Relaxed structures: HfRh on amorphous ZrO2

The learned potential PET-MAD made the oxide and the electrode by melting and quenching. DFT then relaxed the atoms toward forces of 0.1 eV/Å.

A periodic stack of oxide and electrode (Hf34O84Rh33Zr42), relaxed in r2SCAN:
193
Lattice="10.5 0 0 0 10.5 0 0 0 25.4825" pbc="T T T"
Zr 4.984 1.027 0.03
Zr 4.816 5.638 0.045
Zr 1.826 8.072 0.173
Zr 9.771 0.273 0.268
Zr 1.906 2.659 0.252
Zr 9.405 5.949 0.414
O 0.117 8.978 0.428
O 3.093 4.406 0.533
Zr 7.581 3.197 0.797
O 0.819 6.399 1.118
O 3.41 6.859 1.143
O 5.863 9.861 1.152
O 0.993 0.953 1.283
O 6.007 7.216 1.34
O 2.942 9.354 1.345
O 3.511 1.711 1.419
O 6.123 4.546 1.398
O 8.804 1.869 1.803
O 6.15 1.843 1.906
O 1.002 3.682 1.954
O 8.774 4.54 1.962
O 8.676 7.089 1.994
O 8.695 9.804 1.987
Zr 2.293 5.318 2.203
Zr 4.433 8.205 2.457
Zr 2.376 0.552 2.641
Zr 7.068 5.98 2.734
Zr 7.041 0.134 2.777
O 4.081 4.646 3.055
Zr 9.941 2.95 3.175
Zr 5.285 3.044 3.369
Zr 9.408 8.407 3.401
O 2.955 7.012 3.553
O 5.675 9.415 3.665
O 3.238 9.621 3.82
O 1.206 1.864 3.943
O 5.483 6.866 3.881
O 0.623 9.714 3.903
O 3.792 1.641 3.99
O 6.819 4.245 3.972
O 0.303 7.177 4.405
O 6.346 1.29 4.46
O 1.967 4.621 4.46
O 8.035 6.711 4.471
O 8.117 9.404 4.513
O 9.245 1.487 4.595
O 9.59 4.328 4.697
Zr 2.016 8.33 4.857
Zr 4.063 5.682 4.984
Zr 4.612 0.034 5.255
Zr 2.592 2.848 5.315
O 4.513 3.676 5.324
Zr 0.416 0.657 5.559
Zr 0.48 5.568 5.634
Zr 6.738 7.886 5.635
Zr 7.776 4.799 5.797
Zr 7.723 0.823 6.002
O 3.874 8.71 5.996
O 2.417 6.62 6.127
O 5.825 5.966 6.184
O 2.771 0.852 6.266
O 6.318 9.806 6.266
O 7.443 2.82 6.437
O 0.794 2.508 6.507
O 1.177 9.272 6.54
O 9.443 0.05 6.814
Rh 3.978 3.879 7.534
Rh 8.118 7.091 7.776
Hf 9.991 8.837 7.831
Hf 2.996 9.082 7.849
Rh 5.549 0.228 8.142
Hf 2.63 6.009 8.143
Rh 0.015 6.082 8.096
Hf 3.306 1.478 8.231
Hf 6.426 2.694 8.225
Hf 0.813 3.52 8.274
Rh 8.598 4.228 8.305
Hf 5.869 5.757 8.309
Rh 4.417 7.543 9.501
Rh 7.988 0.525 9.609
Rh 1.374 7.871 9.639
Hf 6.796 8.556 9.659
Hf 8.781 5.867 10.189
Hf 3.75 3.985 10.316
Rh 3.32 10.119 10.289
Rh 1.727 2.182 10.416
Rh 9.275 8.474 10.386
Hf 9.36 2.614 10.496
Rh 6.74 4.021 10.46
Hf 0.672 10.278 10.498
Rh 1.16 5.118 10.568
Hf 5.564 1.028 10.783
Hf 2.979 7.481 11.589
Hf 5.763 6.081 11.82
Hf 8.171 10.171 12.143
Rh 5.392 9.134 12.242
Rh 7.529 2.206 12.292
Rh 9.141 4.549 12.32
Rh 5.061 3.148 12.469
Rh 7.867 7.358 12.504
Rh 10.401 1.081 12.63
Hf 0.017 6.881 12.59
Hf 2.912 0.993 12.668
Rh 3.337 5.189 12.735
Hf 1.092 3.573 12.782
Rh 1.377 9.162 12.912
Hf 5.769 1.139 14.058
Rh 7.324 4.193 14.201
Hf 3.79 8.85 14.3
Rh 3.279 2.933 14.44
Hf 8.853 2.016 14.544
Hf 6.825 8.669 14.58
Hf 9.857 9.408 14.748
Rh 10.062 4.863 14.825
Hf 2.112 5.83 14.869
Rh 1.381 0.684 15.023
Hf 5.292 5.37 15.093
Rh 8.082 6.594 15.304
Rh 1.711 8.414 15.821
Hf 0.903 3.098 16.041
Rh 5.661 2.817 16.141
Hf 3.588 1.022 16.362
Rh 5.138 9.197 16.505
Hf 8.078 4.193 16.846
Hf 10.331 6.888 16.779
Rh 3.205 4.018 16.882
Rh 9.528 1.407 16.961
Hf 6.952 0.815 17.144
Rh 8.828 9.088 17.105
Hf 3.605 7.056 17.254
Hf 6.805 7.256 17.518
Hf 0.821 10.189 17.569
Rh 5.491 5.053 17.77
O 2.655 0.61 18.342
O 0.151 6.644 18.723
O 8.764 4.281 18.936
O 7.09 1.413 19.048
Zr 2.343 2.699 19.009
O 3.227 7.481 19.18
Zr 9.044 2.171 19.537
Zr 3.214 9.484 19.535
O 2.344 4.717 19.569
O 6.889 7.259 19.565
O 0.455 3.042 19.666
Zr 9.787 8.296 19.834
O 1.002 9.504 19.789
O 5.093 10.144 19.856
O 5.349 4.955 20.116
Zr 0.362 5.101 20.092
Zr 7.362 5.189 20.209
O 8.228 9.418 20.382
O 3.719 2.175 20.46
Zr 5.746 1.649 20.574
Zr 3.704 5.926 20.566
O 9.178 6.454 20.775
Zr 6.361 8.823 20.821
O 7.328 3.176 20.899
O 9.699 1.061 21.215
O 1.527 6.442 21.315
O 4.717 7.591 21.528
O 3.03 9.588 21.573
O 6.571 0.272 21.788
O 10.481 4.311 22.008
O 1.635 1.535 22.148
O 9.98 8.676 22.079
O 3.285 4.689 22.163
Zr 1.111 10.029 22.178
O 7.438 5.458 22.311
O 5.319 2.487 22.409
Zr 3.318 2.706 22.573
Zr 8.438 10.433 22.551
O 7.322 8.453 22.716
Zr 8.758 6.954 22.83
Zr 10.401 2.441 23.005
O 8.387 2.085 23.137
Zr 6.935 3.571 23.127
Zr 1.538 5.506 23.083
Zr 3.893 8.462 23.234
O 10.312 0.274 23.639
O 1.674 3.578 23.829
O 2.06 9.227 23.875
O 10.37 6.323 24.016
O 5.399 4.543 24.086
O 2.742 6.827 24.077
O 5.035 9.878 24.186
O 3.413 1.776 24.408
O 5.243 7.334 24.358
O 8.019 10.145 24.665
O 8.318 4.372 24.815
O 6.42 2.233 24.873
O 8.113 7.146 24.853
O 10.416 2.312 25.055
Zr 6.65 8.605 25.09

A periodic stack of oxide and electrode (Hf34O84Rh33Zr42), relaxed in r2SCAN:
193
Lattice="10.5 0 0 0 10.5 0 0 0 26.381" pbc="T T T"
Zr 6.063 8.204 0.062
O 9.962 8.167 0.101
Zr 3.498 10.257 0.088
Zr 7.329 1.588 0.446
Zr 3.138 3.151 0.535
O 6.881 3.61 1.012
O 9.556 4.793 1.043
O 1.26 2.456 1.122
O 5.572 6.414 1.141
O 4.279 8.644 1.08
O 6.309 10.347 1.076
O 9.202 2.281 1.293
O 1.773 10.171 1.322
O 4.049 1.4 1.378
Zr 9.08 6.713 1.351
O 2.023 7.048 1.587
O 7.571 8.186 1.618
O 3.503 4.579 1.922
O 9.946 10.327 2.113
Zr 3.861 6.79 2.213
O 7.292 1.455 2.648
Zr 8.159 3.738 2.64
Zr 1.284 8.63 2.594
Zr 7.908 9.863 2.627
Zr 0.387 1.643 2.715
O 10.051 7.595 2.978
Zr 5.189 0.97 3.091
O 8.198 5.776 3.072
O 9.965 3.259 3.467
O 3.244 8.281 3.494
O 2.137 2.428 3.639
O 5.221 2.826 3.782
O 6.218 9.808 3.841
Zr 3.334 4.136 3.95
O 4.625 5.871 4.112
O 1.33 9.677 4.331
O 1.945 5.345 4.546
O 8.704 9.374 4.545
O 3.85 0.499 4.662
O 7.659 3.535 4.709
Zr 8.927 6.985 4.658
O 0.039 1.279 5.097
Zr 3.198 9.138 5.295
O 7.094 7.406 5.419
Zr 9.575 3.289 5.501
Zr 2.196 1.685 5.589
O 9.721 5.373 5.567
Zr 5.934 3.007 5.792
O 3.803 3.213 5.795
O 0.116 7.757 5.817
Zr 6.978 9.691 5.817
Zr 5.241 6.632 5.918
O 6.62 1.146 5.96
Zr 10.394 9.839 6.02
O 3.079 7.229 6.145
O 1.02 3.505 6.205
Zr 1.179 6.035 6.271
O 5.149 8.841 6.46
O 1.998 10.21 6.614
O 6.06 4.938 6.724
O 8.626 9.52 7.1
O 9.18 2.656 7.359
Rh 3.454 2.686 7.799
Hf 0.66 3.062 8.183
Rh 3.488 6.813 8.284
Hf 2.348 0.31 8.578
Hf 5.383 8.685 8.704
Hf 6.051 5.165 8.821
Hf 8.304 2.046 9.12
Rh 0.487 5.516 9.141
Hf 8.852 9.186 9.147
Hf 2.938 4.659 9.493
Hf 5.138 1.9 9.57
Rh 0.061 0.714 9.723
Rh 8.394 4.521 9.943
Hf 1.545 7.824 9.915
Rh 7.009 7.322 10.313
Rh 6.841 10.378 10.273
Rh 2.638 2.168 10.418
Rh 3.925 9.836 10.383
Hf 4.269 6.921 11.071
Hf 0.27 3.185 11.214
Hf 9.447 6.515 11.359
Rh 10.349 8.977 11.435
Rh 7.039 2.485 11.461
Rh 4.432 4.069 11.518
Rh 1.811 5.408 11.82
Hf 1.786 0.185 11.932
Hf 8.89 0.611 11.993
Hf 6.694 5.136 11.998
Hf 4.709 1.241 12.554
Hf 6.433 8.451 12.836
Rh 9.151 4.415 12.87
Rh 3.771 8.767 12.925
Rh 2.557 2.913 13.062
Hf 1.361 7.432 13.185
Rh 10.477 1.987 13.587
Rh 9.124 8.457 13.707
Rh 6.975 0.309 13.817
Hf 3.788 5.38 13.951
Hf 7.393 2.881 14.086
Rh 1.038 9.745 14.252
Hf 0.714 4.393 14.59
Hf 8.345 6.261 14.726
Rh 4.946 2.138 14.945
Hf 2.263 1.347 15.097
Hf 4.707 9.838 15.246
Hf 9.327 0.371 15.258
Rh 5.949 4.694 15.259
Rh 2.911 7.729 15.369
Rh 7.321 8.722 15.709
Rh 9.182 2.963 15.918
Rh 2.922 3.72 15.941
Hf 10.479 8.158 16.201
Hf 5.46 6.99 16.31
Hf 6.76 1.124 16.833
Rh 10.011 5.683 16.89
Rh 0.95 0.167 17.102
Hf 2.18 5.975 17.086
Rh 3.797 1.087 17.236
Hf 7.6 4.573 17.357
Hf 0.732 2.841 17.581
Rh 5.592 9.39 17.695
Rh 8.849 10.094 17.686
Hf 4.739 3.524 17.768
Hf 2.895 9.143 17.949
Hf 8.005 7.651 18.334
Rh 8.334 2.467 18.535
Rh 5.842 6.036 18.626
O 2.678 7.126 18.705
O 1.109 3.226 19.609
Zr 10.268 5.079 19.687
O 4.367 3.371 19.752
O 9.13 6.688 19.954
O 2.805 9.354 19.971
Zr 7.393 0.039 20.07
O 7.296 8.483 20.157
O 8.021 2.018 20.526
O 9.648 10.437 20.519
O 5.562 0.938 20.559
Zr 10.123 2.052 20.605
O 1.564 5.553 20.654
Zr 2.793 7.311 20.707
Zr 6.24 3.062 20.827
Zr 2.834 3.914 21.029
Zr 3.679 0.281 21.147
O 4.056 5.811 21.226
O 2.381 1.805 21.397
O 9.626 3.944 21.447
Zr 7.768 6.884 21.449
O 6.895 4.927 21.613
O 1.337 8.05 21.922
Zr 10.423 9.577 22.112
O 3.935 8.809 22.208
O 4.619 3.568 22.37
O 9.061 8.16 22.407
O 6.085 7.463 22.491
O 7.383 10.317 22.507
O 10.075 1.377 22.693
O 7.082 2.435 22.8
O 1.834 10.311 22.847
O 4.619 0.708 22.976
O 1.974 3.702 22.985
Zr 5.153 5.762 23.059
Zr 8.399 4.059 23.221
O 8.42 6.071 23.333
Zr 5.748 9.387 23.318
Zr 1.685 1.683 23.609
O 3.145 6.42 23.624
Zr 2.444 8.409 23.73
Zr 8.382 0.826 23.999
Zr 5.222 2.437 24.01
O 6.444 4.425 24.15
Zr 1.461 5.305 24.179
O 9.844 9.683 24.182
O 0.681 7.174 24.294
O 10.143 4.423 24.366
Zr 9.036 7.658 24.493
O 7.218 8.779 24.759
O 6.395 1.125 25.006
O 5.37 6.633 24.989
O 4.531 9.238 24.973
O 3.206 1.644 25.098
O 8.49 2.718 25.052
O 0.449 1.491 25.206
O 1.927 9.498 25.356
O 4.654 3.708 25.674
O 1.759 4.314 25.858
O 7.89 6.468 26.004
O 8.652 0.277 26.063
Zr 6.219 5.105 26.081
Zr 10.265 3.325 26.177
Zr 0.08 10.109 26.248

A periodic stack of oxide and electrode (Hf34O84Rh33Zr42), relaxed in r2SCAN:
193
Lattice="10.5 0 0 0 10.5 0 0 0 25.7135" pbc="T T T"
Zr 3.427 8.65 0.02
Zr 8.328 9.254 0.003
Zr 8.04 2.243 0.071
O 4.117 3.241 0.249
O 0.811 0.953 0.531
O 4.175 6.568 0.534
O 6.587 4.654 0.646
O 6.096 1.696 0.828
Zr 2.262 2.406 0.848
O 8.684 0.549 0.953
O 7.977 6.791 1.099
O 6.507 8.918 1.054
O 1.973 7.388 1.223
O 2.107 4.343 1.613
Zr 8.598 4.911 1.786
O 9.447 8.914 1.823
Zr 5.384 3.642 1.923
Zr 5.329 0.023 1.989
O 8.326 2.797 2.008
O 10.445 5.777 2.016
O 3.553 1.296 2.059
O 3.915 8.93 2.1
Zr 10.167 0.585 2.346
Zr 0.455 7.69 2.696
O 1.124 2.166 2.818
Zr 3.739 6.897 2.76
O 5.812 6.972 2.759
Zr 7.512 8.075 2.769
O 4.364 4.885 3.108
O 1.104 9.788 3.107
O 7.09 4.742 3.213
O 6.958 10.027 3.218
O 5.902 2.351 3.418
Zr 0.946 4.378 3.378
Zr 2.628 0.659 3.814
O 9.548 4.061 3.755
O 1.809 6.507 3.785
O 9.244 7.347 3.898
O 9.302 1.077 4.144
Zr 7.891 2.737 4.104
O 4.504 10.45 4.275
O 3.186 2.407 4.698
Zr 5.984 5.846 4.676
O 4.174 6.947 4.811
O 6.897 7.931 4.796
Zr 6.316 9.955 5.176
O 1.541 4.345 5.307
O 6.869 1.33 5.518
Zr 5.066 2.505 5.547
O 6.731 3.857 5.519
O 1.617 0.601 5.669
Zr 8.715 7.614 5.906
Zr 2.735 5.961 6.024
O 0.121 8.634 5.972
Zr 10.117 0.253 6.141
O 7.449 6.059 6.241
O 8.226 9.647 6.217
Hf 1.913 2.631 6.395
O 10.34 2.317 6.622
O 4.109 1.2 6.925
O 5.773 9.358 7.098
Rh 4.159 4.457 7.331
O 2.845 7.834 7.308
Hf 6.861 4.605 7.534
Zr 3.832 9.716 7.458
Hf 0.811 8.099 7.811
Rh 0.238 5.466 8.215
Hf 7.57 9.845 8.262
Rh 7.071 2.141 8.43
Hf 9.749 2.604 8.576
Hf 4.457 2.094 8.802
Rh 8.979 7.605 8.917
Rh 10.138 10.357 8.851
Hf 2.138 4.037 9.148
Hf 3.356 7.028 9.414
Rh 5.136 4.985 9.687
Rh 8.475 4.794 9.845
Rh 3.937 9.912 9.889
Hf 1.689 0.958 9.977
Hf 6.92 6.946 10.184
Rh 1.304 8.696 10.423
Rh 8.108 0.836 10.486
Hf 0.436 6.242 10.699
Hf 6.654 3.087 10.923
Rh 0.493 3.553 11.135
Hf 9.231 9.095 11.271
Rh 4.847 7.625 11.507
Hf 6.122 9.935 11.635
Hf 3.614 4.31 11.796
Rh 4.376 1.526 11.853
Hf 9.624 1.765 12.313
Rh 6.024 5.313 12.252
Hf 3.066 9.41 12.322
Rh 2.428 6.73 12.355
Hf 8.642 5.274 12.538
Rh 7.443 7.709 12.766
Hf 2.079 1.892 12.99
Rh 0.565 10.219 13.015
Rh 7.121 1.353 13.094
Rh 10.408 7.389 13.094
Hf 1.035 4.915 13.876
Hf 5.922 3.387 14.12
Rh 8.894 3.463 14.337
Hf 4.143 6.092 14.336
Rh 5.229 8.486 14.264
Hf 7.902 9.732 14.513
Hf 4.776 0.438 14.573
Rh 3.308 3.453 14.638
Rh 6.898 5.769 14.733
Hf 2.2 8.584 15.038
Hf 9.179 6.737 15.336
Rh 2.172 0.843 15.353
Hf 10.126 1.684 15.652
Rh 10.275 9.374 15.726
Rh 7.115 1.564 15.854
Rh 0.077 4.695 16.383
Rh 5.263 4.296 16.603
Rh 3.401 7.085 16.649
Hf 7.826 3.869 16.848
Rh 6.167 9.599 16.832
Hf 2.623 4.618 16.973
Hf 6.155 6.842 17.005
Hf 3.883 1.806 17.396
Rh 3.601 9.679 17.351
Hf 0.857 7.119 17.632
Hf 8.437 8.981 17.689
Hf 1.27 10.348 17.711
Rh 1.229 2.378 17.753
Rh 8.798 6.332 17.863
Zr 6.774 1.142 18.631
O 7.835 3.003 18.754
O 8.544 0.157 18.948
O 5.698 6.547 19.009
O 3.035 4.761 19.101
O 4.936 2.309 19.228
Zr 5.05 4.612 19.27
O 1.387 6.959 19.571
Zr 5.587 8.53 19.719
O 0.679 10.065 19.673
O 0.387 3.032 19.824
O 7.828 8.406 19.829
Zr 1.24 4.898 20.169
O 5.781 10.483 20.19
O 9.657 5.258 20.253
Zr 8.805 3.389 20.465
Zr 2.03 8.678 20.721
Zr 9.264 9.815 20.677
O 7.158 4.887 20.8
O 3.939 7.975 20.827
O 2.966 0.122 20.945
Zr 1.237 1.367 20.893
Zr 8.296 6.683 20.958
O 2.825 2.704 21.132
Zr 4.562 1.389 21.194
O 9.425 1.392 21.21
O 9.985 7.966 21.257
O 6.746 2.281 21.379
O 4.637 5.019 21.456
O 6.266 7.647 21.772
O 1.087 4.616 22.2
O 0.696 9.928 22.217
O 7.904 9.939 22.163
O 2.082 7.433 22.378
Zr 4.185 6.676 22.523
O 8.626 3.635 22.581
Zr 6.287 4.091 22.555
Zr 8.012 1.377 22.843
O 1.046 1.984 22.804
O 5.12 0.331 22.934
O 9.219 6.305 22.915
O 4.579 2.841 22.964
Zr 2.575 3.406 23.152
Zr 6.277 9.13 23.221
Zr 0.252 7.845 23.257
Zr 10.04 4.625 23.794
O 5.962 5.638 23.782
O 3.186 5.361 23.875
O 6.789 2.639 24.118
O 4.65 8.019 24.094
Zr 0.842 0.468 24.207
O 9.431 1.599 24.282
O 9.892 9.267 24.447
O 7.197 0.129 24.521
O 7.333 7.922 24.465
O 2.777 1.601 24.565
O 1.939 9.203 24.596
Zr 4.952 1.577 24.72
O 0.587 6.329 24.652
O 1.32 3.8 24.884
O 9.068 4.131 25.55
Zr 6.21 6.55 25.604
Zr 2.188 5.584 25.659
O 4.511 10.331 25.706

A periodic stack of oxide and electrode (Hf34O84Rh33Zr42), relaxed in r2SCAN:
193
Lattice="10.5 0 0 0 10.5 0 0 0 26.1728" pbc="T T T"
O 4.488 2.574 0.031
Zr 8.379 9.073 0.07
Zr 7.113 5.662 0.228
Zr 3.588 7.49 0.312
O 2.513 0.638 0.383
O 5.057 6.143 0.741
O 4.685 9.213 0.707
O 8.498 2.44 0.799
Zr 9.94 4.073 0.803
O 1.843 8.515 0.835
O 1.145 2.906 0.867
O 7.213 7.579 1.018
Zr 6.325 2.359 1.141
O 0.012 0.243 1.206
O 9.631 7.97 1.392
O 6.325 4.328 1.713
O 8.505 5.366 1.839
O 7.753 10.154 1.802
O 5.111 0.99 1.863
O 0.794 5.146 1.958
O 3.233 4.067 2.12
Zr 0.798 7.152 2.116
Zr 1.911 10.208 2.109
O 3.109 6.925 2.399
Zr 5.799 9.683 2.434
Zr 9.238 1.211 2.564
Zr 4.635 5.388 2.691
O 9.797 3.235 2.9
Zr 8.189 7.317 2.901
O 7.313 2.059 3.087
Zr 1.598 3.407 3.302
O 3.689 9.796 3.289
O 0.998 1.232 3.39
Zr 7.756 4.068 3.374
O 1.339 8.704 3.432
O 6.038 7.896 3.477
O 10.09 6.871 3.77
O 5.568 4.083 3.977
O 3.223 2.357 4.347
O 7.651 5.848 4.312
Zr 3.139 7.881 4.279
O 8.37 8.646 4.424
O 6.048 10.448 4.434
O 9.101 0.734 4.518
O 4.063 6.021 4.599
Zr 4.083 0.685 5.036
O 1.975 4.484 4.968
O 8.097 3.403 5.278
Zr 0.474 0.663 5.46
Zr 7.345 1.482 5.498
Zr 4.287 4.014 5.523
Zr 9.793 7.717 5.627
Zr 6.53 8.589 5.569
O 2.325 10.224 5.594
O 4.412 8.681 5.692
O 5.42 2.126 5.773
O 1.858 7.386 5.874
O 0.273 2.492 6.152
Zr 7.949 5.141 6.375
O 10.001 5.749 6.383
O 7.896 7.299 6.453
O 10.277 9.472 6.515
O 5.937 4.872 6.592
O 7.351 10.165 6.592
Zr 1.472 5.489 6.802
Hf 3.038 8.691 7.293
O 3.421 4.748 7.515
Rh 2.37 0.699 7.637
Rh 5.055 1.602 8.058
Hf 10.288 2.467 8.084
Hf 5.986 4.45 8.583
Hf 0.143 9.764 8.561
Hf 7.043 10.388 8.563
Rh 7.801 2.633 8.72
Rh 7.754 7.377 8.74
Hf 3.107 3.029 8.802
Rh 5.107 8.356 8.992
Hf 3.449 6.266 9.235
Rh 1.008 7.342 9.315
Hf 9.156 5.331 9.399
Rh 1.028 4.389 9.607
Hf 3.475 10.386 9.911
Rh 1.158 1.485 10.052
Rh 8.895 0.33 10.422
Hf 5.687 2.088 10.698
Hf 6.357 6.654 10.812
Hf 9.135 8.23 10.809
Rh 7.401 4.251 11.05
Rh 4.445 4.56 11.012
Hf 9.675 2.814 11.314
Rh 3.419 7.982 11.296
Rh 1.092 9.607 11.306
Hf 6.314 9.717 11.538
Hf 1.414 6.241 11.742
Hf 2.511 2.716 11.865
Rh 3.887 0.244 12.429
Hf 8.991 5.476 13.025
Rh 7.283 7.852 12.98
Rh 10.334 7.805 13.208
Hf 9.483 10.463 13.171
Rh 6.409 1.208 13.293
Rh 0.616 3.968 13.272
Hf 6.156 4.031 13.305
Hf 4.46 6.814 13.305
Rh 3.327 4.492 13.607
Rh 8.713 2.533 13.745
Rh 1.462 1.116 13.786
Hf 2.202 9.028 13.77
Hf 4.129 1.876 14.505
Hf 5.642 9.394 14.692
Rh 6.604 6.07 15.068
Hf 1.338 6.188 15.106
Hf 8.75 7.815 15.278
Rh 7.95 0.174 15.502
Rh 9.353 4.705 15.52
Rh 1.831 3.629 15.671
Rh 3.782 7.45 15.718
Rh 0.237 9.647 15.654
Hf 10.286 1.898 15.836
Rh 3.201 10.376 15.917
Hf 7.102 2.711 15.952
Hf 4.513 4.741 15.985
Rh 6.803 8.419 16.888
Rh 10.122 7.144 17.344
Hf 2.889 2.14 17.42
Hf 7.739 5.562 17.432
Hf 1.932 8.401 17.404
Hf 5.331 0.104 17.498
Rh 5.352 3.005 17.825
Hf 0.365 4.6 17.789
Hf 9.065 9.779 17.829
Rh 8.868 2.79 17.86
Rh 2.869 5.248 17.861
O 4.758 9.708 19.287
O 2.302 1.998 19.405
O 7.458 5.558 19.421
O 10.42 10.346 19.397
O 1.945 8.272 19.467
O 8.473 8.844 19.699
Zr 0.176 1.742 19.764
O 0.447 4.319 19.838
O 5.624 7.224 19.93
Zr 5.513 5.033 19.993
O 3.481 5.758 20.04
Zr 10.378 8.19 20.17
Zr 4.183 1.114 20.257
O 8.893 2.689 20.385
Zr 2.467 3.919 20.407
Zr 6.566 9.01 20.389
Zr 3.699 7.821 20.48
Zr 9.002 4.866 20.554
O 6.222 0.657 20.764
O 4.395 3.122 20.818
O 2.843 10.445 21.202
O 9.634 6.65 21.407
Zr 7.269 2.167 21.468
O 6.839 4.259 21.45
O 0.98 2.466 21.597
O 4.998 8.803 21.858
O 0.219 9.229 21.936
O 2.342 4.584 22.295
O 2.554 7.667 22.252
O 7.596 8.769 22.291
O 4.954 6.076 22.501
O 9.272 4.357 22.681
O 8.537 1.156 22.766
Zr 2.332 9.664 22.87
Zr 0.704 3.59 23.196
Zr 9.286 9.762 23.203
O 6.446 2.506 23.285
Zr 5.939 4.507 23.486
Zr 5.95 7.96 23.47
Zr 2.991 6.046 23.6
Zr 9.422 6.229 23.715
O 0.792 5.687 23.831
O 0.865 0.045 24.001
O 3.768 10.432 24.057
O 7.059 6.211 24.16
O 4.172 4.485 24.39
O 4.094 7.658 24.509
O 9.407 8.156 24.497
O 1.967 2.758 24.616
Zr 7.968 2.044 24.678
O 9.955 2.83 24.887
O 6.825 8.97 24.933
O 9.08 0.269 25.148
O 6.927 3.848 25.34
Zr 0.661 1.217 25.624
O 9.167 5.454 25.61
O 6.503 1.068 25.694
O 2.527 5.842 25.74
Zr 4.449 0.491 25.796
Zr 2.951 3.798 26.091
